Relaxed structures from a DFT study of an O vacancy near the interface of SiO2 on Si(111)

They can include metastable forms and reference structures, such as a clean host or a free molecule. Learned potentials proposed many of the starting structures, and made any amorphous part.

A periodic cell (H12O169Si364), relaxed in HSE06:
545
Lattice="11.5491 13.3358 0 -11.5491 13.3358 0 -0.2515 0.7446 30.4363" pbc="T T T"
Si -1.994 3.623 0.561
Si -1.963 10.269 0.647
Si -3.965 13.558 0.614
Si -1.99 16.964 0.574
Si -0.088 0.284 0.698
Si 2.002 3.463 0.68
Si 0.036 6.904 0.737
Si 3.762 6.946 0.748
Si -5.939 10.34 0.681
Si 1.858 10.286 0.734
Si 5.613 10.346 0.697
Si 7.619 13.546 0.662
Si -0.101 13.622 0.697
Si -7.747 13.745 0.742
Si 0.033 20.244 0.728
Si 3.77 20.273 0.728
Si -1.952 23.608 0.676
Si 1.86 23.62 0.726
Si 3.783 13.732 0.801
Si 1.965 16.794 0.756
Si -5.856 16.949 0.818
Si 5.687 16.939 0.838
Si -3.926 6.856 0.853
Si -3.917 20.2 0.854
Si -3.952 9.174 1.342
Si -0.052 2.52 1.405
Si 7.601 9.18 1.353
Si -9.673 12.534 1.426
Si -2.019 12.486 1.437
Si -3.891 15.807 1.395
Si 7.662 15.804 1.409
Si 1.91 5.719 1.476
Si -1.93 5.807 1.486
Si -0.056 9.147 1.48
Si -7.788 9.157 1.516
Si 3.762 9.165 1.529
Si -5.874 12.529 1.499
Si 1.854 12.527 1.453
Si 5.682 12.532 1.517
Si 9.556 12.483 1.48
Si -0.078 15.845 1.452
Si -1.927 19.148 1.493
Si 1.907 19.066 1.477
Si -0.048 22.481 1.49
Si -5.875 19.165 1.58
Si 5.67 19.157 1.59
Si -7.71 15.845 1.733
Si 3.831 15.844 1.766
Si -3.93 9.162 3.747
Si -0.061 2.502 3.793
Si -1.96 5.804 3.84
Si 1.878 5.774 3.841
Si -0.073 9.146 3.832
Si 7.622 9.164 3.755
Si -9.688 12.505 3.803
Si -2.008 12.486 3.803
Si 1.849 12.501 3.823
Si 9.554 12.486 3.833
Si -3.899 15.809 3.783
Si -0.073 15.83 3.826
Si 7.652 15.81 3.794
Si -1.958 19.142 3.846
Si 1.877 19.115 3.844
Si -0.067 22.48 3.84
Si -7.771 9.153 3.862
Si 3.779 9.156 3.871
Si -5.859 12.501 3.853
Si 5.694 12.501 3.868
Si -5.858 19.161 3.91
Si 5.688 19.16 3.919
Si -7.753 15.826 4.026
Si 3.796 15.826 4.053
Si -3.903 4.7 4.602
Si -0.052 4.697 4.643
Si -2.011 8.045 4.59
Si 1.852 8.017 4.603
Si -5.832 8.063 4.631
Si 5.719 8.062 4.632
Si -7.783 11.384 4.632
Si -3.926 11.368 4.595
Si -0.079 11.378 4.599
Si 3.765 11.386 4.64
Si 7.628 11.368 4.606
Si -1.991 14.704 4.607
Si 9.572 14.713 4.603
Si -3.903 18.034 4.598
Si -0.052 18.034 4.649
Si -2.009 21.381 4.596
Si 1.856 21.353 4.611
Si -0.061 24.714 4.601
Si 3.785 4.721 4.72
Si -9.716 14.704 4.651
Si -5.803 14.706 4.666
Si 1.83 14.702 4.668
Si 5.75 14.705 4.68
Si 3.78 18.06 4.73
Si -3.909 4.709 6.962
Si -0.062 4.703 6.992
Si 3.782 4.713 7.047
Si -2.006 8.042 6.964
Si 1.852 8.027 6.96
Si -5.837 8.055 6.987
Si 5.714 8.053 6.987
Si -7.78 11.377 6.993
Si -3.92 11.364 6.961
Si -0.082 11.373 6.961
Si 3.768 11.377 6.998
Si 7.631 11.363 6.967
Si -9.715 14.698 7.009
Si -5.823 14.699 7.011
Si -1.998 14.702 6.97
Si 1.833 14.696 7.022
Si 5.729 14.699 7.021
Si 9.559 14.71 6.967
Si -3.909 18.041 6.958
Si -0.063 18.038 6.997
Si -2.004 21.376 6.967
Si 1.854 21.362 6.966
Si -0.073 24.709 6.962
Si 3.778 18.05 7.055
Si 1.835 10.249 7.747
Si -0.088 0.247 7.783
Si -1.994 3.597 7.754
Si 1.852 3.589 7.789
Si -3.922 6.93 7.771
Si -0.073 6.933 7.755
Si 3.783 6.943 7.772
Si -5.845 10.274 7.773
Si -1.998 10.261 7.765
Si 5.704 10.272 7.774
Si -7.77 13.6 7.782
Si -3.908 13.577 7.771
Si -0.094 13.581 7.788
Si 3.78 13.599 7.789
Si 7.649 13.579 7.769
Si -5.822 16.93 7.763
Si -1.996 16.927 7.753
Si 1.848 16.924 7.795
Si 5.727 16.933 7.766
Si -3.921 20.261 7.769
Si -0.072 20.267 7.76
Si 3.784 20.28 7.779
Si -1.992 23.597 7.763
Si 1.839 23.584 7.751
Si -1.998 3.604 10.104
Si 1.851 3.591 10.135
Si -3.927 6.934 10.138
Si -0.065 6.934 10.116
Si 3.78 6.929 10.119
Si 1.825 10.239 10.104
Si -5.848 10.268 10.132
Si -1.998 10.264 10.133
Si 5.703 10.266 10.13
Si -7.776 13.598 10.147
Si -3.922 13.576 10.124
Si -0.102 13.578 10.145
Si 7.633 13.576 10.12
Si 11.45 13.579 10.141
Si -5.819 16.927 10.108
Si -2.001 16.931 10.104
Si 1.846 16.924 10.14
Si 5.729 16.93 10.108
Si -3.927 20.263 10.135
Si -0.066 20.265 10.12
Si 3.78 20.265 10.124
Si -1.996 23.597 10.13
Si 1.826 23.573 10.106
Si 3.775 13.597 10.153
Si -0.09 2.48 10.884
Si -1.987 5.832 10.891
Si 1.861 5.816 10.91
Si -0.092 9.139 10.949
Si -7.784 9.153 10.882
Si -3.918 9.163 10.924
Si 3.764 9.152 10.879
Si -9.713 12.454 10.881
Si -5.847 12.484 10.933
Si 1.835 12.456 10.883
Si 5.708 12.482 10.93
Si -7.747 15.846 10.892
Si -3.905 15.798 10.895
Si -0.094 15.812 10.894
Si 3.799 15.847 10.889
Si 7.647 15.8 10.885
Si -5.857 19.138 10.911
Si 1.861 19.148 10.914
Si 5.694 19.14 10.913
Si -1.989 19.157 10.891
Si -3.917 22.492 10.916
Si -0.092 22.47 10.948
Si -2.025 12.475 10.965
Si 9.528 12.473 10.96
Si -0.09 2.481 13.224
Si -1.975 5.841 13.241
Si 3.755 9.146 13.219
Si -9.727 12.435 13.225
Si 1.822 12.439 13.227
Si -3.895 15.792 13.246
Si -0.095 15.812 13.239
Si 7.658 15.794 13.232
Si -7.735 15.87 13.239
Si 3.81 15.872 13.233
Si -1.978 19.159 13.24
Si 3.754 22.48 13.221
Si 1.869 5.813 13.271
Si -0.11 9.131 13.329
Si -3.918 9.167 13.289
Si -5.858 12.485 13.297
Si -2.056 12.484 13.34
Si 5.699 12.481 13.294
Si 9.498 12.478 13.333
Si -5.868 19.123 13.271
Si 1.869 19.143 13.275
Si 5.685 19.126 13.272
Si -3.918 22.491 13.278
Si -0.113 22.455 13.327
Si -9.669 14.7 13.829
Si 1.879 14.701 13.839
Si 7.663 18.027 13.937
Si -0.063 4.7 14.015
Si -5.859 8.037 13.952
Si 5.688 8.034 13.951
Si -7.791 11.35 14.024
Si 3.761 11.353 14.018
Si -5.836 14.731 14.038
Si 5.712 14.734 14.014
Si -3.895 18.025 13.951
Si -0.063 18.03 14.026
Si 1.857 8.031 14.053
Si -0.126 11.372 14.071
Si -1.989 14.715 14.136
Si 9.567 14.716 14.111
Si -2.051 21.336 14.148
Si 1.856 21.361 14.052
Si -0.125 24.696 14.064
Si -2.046 8.021 14.161
Si 7.582 11.344 14.177
Si -3.976 11.361 14.186
Si -7.788 18.058 14.18
Si 3.766 18.057 14.181
Si -9.635 14.672 16.108
Si 1.917 14.678 16.121
Si -5.866 8.027 16.268
Si 5.674 8.023 16.269
Si -3.877 17.981 16.269
Si 7.691 17.99 16.251
Si -0.035 4.709 16.358
Si 1.861 8.033 16.407
Si -7.83 11.329 16.37
Si 3.724 11.337 16.363
Si -0.19 11.369 16.428
Si -5.847 14.734 16.386
Si 5.706 14.74 16.355
Si -0.036 18.037 16.372
Si 1.86 21.355 16.404
Si -0.189 24.681 16.42
Si -1.966 14.732 16.537
Si 9.592 14.732 16.502
Si -2.087 7.969 16.572
Si -4.039 11.345 16.604
Si 7.528 11.316 16.593
Si -7.793 18.062 16.624
Si 3.768 18.059 16.624
Si -2.106 21.262 16.552
Si -11.491 13.607 17.044
Si -7.771 13.57 17.024
Si 3.789 13.578 17.02
Si 1.799 3.445 17.133
Si 1.751 10.274 17.093
Si 0.062 13.626 17.073
Si 1.809 16.784 17.145
Si 1.751 23.592 17.095
Si -1.934 3.666 17.239
Si -4.104 6.781 17.172
Si -0.052 6.92 17.173
Si -3.962 13.641 17.239
Si 7.596 13.625 17.152
Si -5.773 16.963 17.169
Si -1.945 17.005 17.25
Si 5.8 16.968 17.152
Si -4.142 20.098 17.203
Si -0.06 20.249 17.176
Si 3.831 7.041 17.306
Si -6.011 10.139 17.276
Si 5.538 10.14 17.268
Si -2.094 10.216 17.323
Si 3.839 20.373 17.299
Si -2.078 23.492 17.304
H -7.834 13.602 18.502
H 3.741 13.612 18.499
O -11 13.778 18.618
O 0.549 13.802 18.649
O 1.495 2.994 18.707
O -4.633 6.44 18.722
O 1.652 10.315 18.725
O 1.524 16.336 18.724
O -4.713 19.76 18.744
O 1.645 23.613 18.727
O 7.398 13.824 18.776
O -5.449 17.178 18.78
O 6.151 17.189 18.758
O -1.797 3.892 18.878
O 4.115 7.423 18.912
O -6.317 9.825 18.888
O 5.227 9.83 18.879
O -4.152 13.849 18.867
O -1.829 17.237 18.887
O 4.122 20.755 18.902
O -2.082 10.161 18.977
O -2.018 23.313 18.954
Si 0.167 6.819 19.501
Si -10.369 14.963 19.52
Si 1.209 14.977 19.548
Si 0.153 20.135 19.505
Si -5.034 18.456 19.694
Si 6.577 18.474 19.656
Si 4.525 8.71 19.849
H 1.221 5.857 19.897
Si -7.016 8.696 19.851
H 1.19 19.148 19.878
O -1.287 6.256 20.043
O 0.583 8.297 20.079
Si 1.607 9.561 20.143
O 7.928 11.653 20.126
Si 8.01 13.26 20.141
O -1.308 19.592 20.055
O 0.601 21.594 20.112
Si -2.002 4.799 20.216
O -9.017 14.447 20.237
Si -2.046 18.144 20.223
Si 1.612 22.87 20.151
Si -3.555 13.399 20.287
O 9.542 13.725 20.281
O 2.562 14.453 20.258
Si -2.694 10.477 20.437
O -3.636 11.79 20.369
O -2.019 13.86 20.385
Si -2.667 23.711 20.378
O -3.597 4.868 20.462
O 3.131 9.182 20.517
O -3.639 18.221 20.468
O 3.141 22.503 20.525
O 0.1 1.883 20.685
O 0.156 15.249 20.735
O 5.328 18.661 20.682
O -6.267 18.569 20.759
O -3.58 9.258 21.006
O -3.566 22.548 21.034
O -6.009 8.428 21.113
O 5.525 8.467 21.122
O 1.107 10.639 21.223
O 1.101 23.956 21.221
O 7.218 13.846 21.384
Si 10.613 14.195 21.385
O -1.515 24.049 21.437
O -1.36 4.155 21.538
O -1.503 10.707 21.481
O -4.315 14.106 21.509
Si -0.884 14.246 21.457
O -6.797 14.793 21.538
O -1.445 17.479 21.546
O 4.777 14.737 21.551
Si -8.396 14.848 21.66
Si 3.18 14.816 21.696
O -0.146 12.896 21.928
O -0.158 26.226 21.919
Si -4.824 9.091 22.024
Si 6.715 9.113 22.035
Si -0.116 11.287 22.031
Si -0.129 24.615 22.011
O 2.727 16.308 22.141
O -8.87 16.351 22.062
Si 5.208 18.799 22.29
Si 6.04 14.201 22.386
Si -6.41 18.752 22.369
Si -5.595 14.255 22.461
O 1.407 7.046 22.6
O -5.262 10.51 22.636
O 6.324 10.563 22.633
O 9.928 15.075 22.566
O 1.43 20.13 22.577
O -4.881 6.016 22.679
O -1.469 15.114 22.697
O -4.949 19.319 22.723
O 3.912 6.408 22.78
O -8.906 13.828 22.819
O 2.651 13.787 22.836
O 3.976 19.752 22.772
Si -1.133 3.267 22.857
Si -1.101 16.69 22.897
H 0.629 20.507 22.938
H 0.665 7.504 22.994
O -5.998 12.852 23.099
O 5.127 17.399 23.092
O 5.593 12.929 23.238
O 0.442 16.84 23.24
O 0.399 3.18 23.285
O -6.558 17.424 23.299
O -4.363 8.323 23.392
O 6.595 15.294 23.419
O -4.422 21.657 23.402
Si 1.963 3.389 23.472
Si 2.001 16.74 23.529
O 0.008 24.193 23.549
Si 2.505 6.401 23.599
O 0.035 10.847 23.562
Si 2.584 19.671 23.618
O -5.323 15.208 23.726
Si -5.517 11.527 23.846
Si 6.053 11.541 23.881
O 2.223 4.868 23.972
Si -4.476 6.834 23.993
Si -4.535 20.17 24.012
O -1.85 3.945 24.119
O 2.484 18.144 24.103
Si 5.998 16.574 24.17
O -1.847 17.323 24.163
Si 2.275 14.042 24.397
Si -9.207 14.099 24.393
Si -5.735 16.597 24.44
O -3.086 6.269 24.623
O -9.022 15.697 24.603
O -3.152 19.601 24.648
O 0.765 13.584 24.672
O -10.721 13.702 24.724
O 2.334 15.631 24.653
O -6.721 11.053 24.803
O 4.832 11.051 24.808
O -4.234 11.789 24.818
H 9.926 13.177 24.84
O -4.324 17.296 24.818
O 7.236 17.353 24.821
O 7.338 11.758 24.858
H -1.676 13.085 24.891
O 2.305 24.289 24.931
O 2.384 7.136 25.046
Si 0.736 10.581 24.978
O 2.315 10.874 24.971
O 5.843 19.946 25.043
O 2.38 20.505 25.001
Si 0.732 23.96 24.959
Si -2.883 4.708 25.065
Si -2.929 18.041 25.089
O -5.761 19.969 25.07
O 0.593 9.016 25.297
O -8.155 13.292 25.314
O 3.323 13.252 25.336
O 0.614 22.403 25.308
O 5.029 16.171 25.394
Si -7.98 11.699 25.571
Si 3.561 11.672 25.587
Si -0.422 13.057 25.639
Si -0.392 26.467 25.625
O 0.029 24.944 26.027
Si 1.473 7.936 26.111
O 0.026 11.546 26.061
Si 1.486 21.295 26.09
Si -3.995 11.972 26.415
Si 7.543 11.984 26.452
O -2.427 4.616 26.612
O -2.479 17.962 26.639
Si 5.754 19.61 26.628
Si -6.422 16.618 26.718
Si -5.819 19.639 26.657
O -2.615 11.241 26.847
O -3.93 13.524 26.837
O 7.514 13.548 26.846
O 8.947 11.313 26.903
Si 5.105 16.595 26.95
O 0.353 20.494 26.949
O 0.346 7.127 26.969
O -0.564 13.97 26.95
O 10.972 14.01 26.952
O -5.759 18.078 27.047
O 5.803 18.053 27.033
O -4.491 7.024 27.164
O 2.459 8.604 27.209
O -5.182 11.289 27.241
O -7.779 11.484 27.165
O 3.779 11.478 27.181
O 4.386 20.159 27.248
O -4.518 20.41 27.173
O 2.486 21.934 27.191
O 4.359 6.83 27.289
O 6.374 11.257 27.265
O -7.876 16.588 27.438
O -5.597 15.435 27.456
O 3.656 16.662 27.627
O -0.918 9.363 27.797
O 5.951 15.489 27.751
O 8.527 15.725 27.823
O -0.608 16.486 27.805
O -0.907 22.73 27.794
O -0.583 3.171 27.856
Si -2.107 3.7 27.909
Si -4.248 14.689 27.906
O -9.951 15.121 27.92
O 1.584 15.124 27.924
O -3.054 15.744 27.883
Si -2.119 17.041 27.919
Si 3.754 8.108 28.04
O -6.649 9.254 27.999
O 4.879 9.254 28.041
Si -6.524 10.859 27.986
Si 5.025 10.856 28.01
Si 7.324 14.688 27.974
Si -0.012 15 28.045
Si 3.785 21.433 28.012
Si 0.003 1.674 28.06
O -2.072 7.042 28.107
Si -0.637 7.78 28.084
Si -2.241 10.26 28.073
O -2.072 20.407 28.064
Si -0.634 21.141 28.065
Si -2.225 23.629 28.096
Si -3.568 7.619 28.307
O -3.477 9.228 28.263
Si -3.563 20.985 28.299
O -3.461 22.594 28.272
Si -8.784 15.983 28.627
Si 2.701 15.974 28.716
O -2.337 4.432 29.339
O -2.085 11.11 29.435
O -4.368 14.119 29.413
O -2.291 17.783 29.352
O -0.417 1.063 29.492
O 2.101 3.848 29.524
O 0.017 7.613 29.542
O 3.381 7.709 29.545
O -6.467 11.356 29.511
O 5.087 11.372 29.528
O 7.328 14.07 29.462
O -0.429 14.42 29.491
O 0.003 20.958 29.53
O 3.425 21.032 29.522
O -2.058 24.455 29.469
O -7.97 14.938 29.578
O 3.512 14.91 29.638
O 1.995 17.149 29.601
O -4.262 7.216 29.689
H 1.63 10.997 29.679
O -4.231 20.566 29.69
H 1.621 24.317 29.672
H -6.259 17.705 29.773
H 5.274 17.699 29.795
